Crystal record: Ta2NbW3 (R-3m)

Ta2NbW3 was built from Hf2NbMo3 (R-3m; itself a constructed crystal) by replacing Hf by Ta, then replacing Mo by W.

Structure relaxed by r2SCAN in our DFT code. Relaxed separately: the hybrid HSE06 (our DFT code), PBEsol (our DFT code) and the machine-learned potential PET-OMAD-S.

Computing times, on virtual CPUs of a shared AMD EPYC server
Method | k-points | One run
r2SCAN (our DFT code) | 8×8×8 | 40 s on 1 CPU
r2SCAN (VASP) | 8×8×8 | not given
PBEsol (our DFT code) | 8×8×8 | 34 s on 1 CPU
MVS (VASP) | 8×8×8 | not given
r2SCAN+SOC (our DFT code) | 8×8×8 | 1.7 min on 1 CPU
HSE06 (our DFT code) | 8×8×8 | 51 s on 8 CPUs
PET-OMAD-S | n/a | under 1 s on 1 CPU
PBEsol+DMFT (w2dynamics) | 10×10×10 | not given
One run is the wall time to compute the 6-atom cell from scratch, at fixed geometry with those k-points, plus any analysis of its bands, orbitals and charges, which differs between methods. DMFT's k-points and times are for primitive cells, which can have fewer atoms, and one run covers its bands and all the iterations of its loop.

HSE06 tends to make a metal's bands too wide and its moments too large, so a GGA is often nearer to measurement. The density of states is a broadened average over interpolated bands, and can be 20% or more from the value at the Fermi level itself.

data_Ta2NbW3
_symmetry_space_group_name_H-M 'R-3m'
_symmetry_Int_Tables_number 166
_cell_length_a 5.285
_cell_length_b 5.285
_cell_length_c 13.084
_cell_angle_alpha 90
_cell_angle_beta 90
_cell_angle_gamma 120
loop_
_atom_site_label
_atom_site_fract_x
_atom_site_fract_y
_atom_site_fract_z
Nb1 0 0 0
W1 0 0.5 0.5
Ta1 0 0 0.3767

Property | r2SCAN | HSE06 | PBEsol | PET-OMAD-S
Formation energy (eV/atom) | 0.057 | 0.025 | 0.072 | 0.062
Volume per atom (Å³) | 17.58 | 17.50 | 17.30 | 17.26
Bulk modulus (GPa) | n/a | n/a | 251 | 236
Density of states within 0.4 eV of E_F (states/eV per atom) | 0.60 | 0.43 | 0.69 | n/a
Shear modulus (GPa) | n/a | n/a | 93 | 85
Debye temperature from elasticity (K) | n/a | n/a | 310 | 297

It has no band gap in r2SCAN, and the states at the Fermi level are mainly W d and Ta d. It has none in HSE06 either. Dynamical mean-field theory (PBEsol+DMFT in w2dynamics; U = 3 eV and J = 0.48 eV on Nb d) describes the paramagnet at 600 K. Such results depend on U and J. The paramagnet is a Fermi liquid. It has a mass enhancement of 1.0 and no large unscreened d moment.

At 0 K, PBEsol finds no imaginary vibration at the zone centre. In r2SCAN it is unstable against its elements.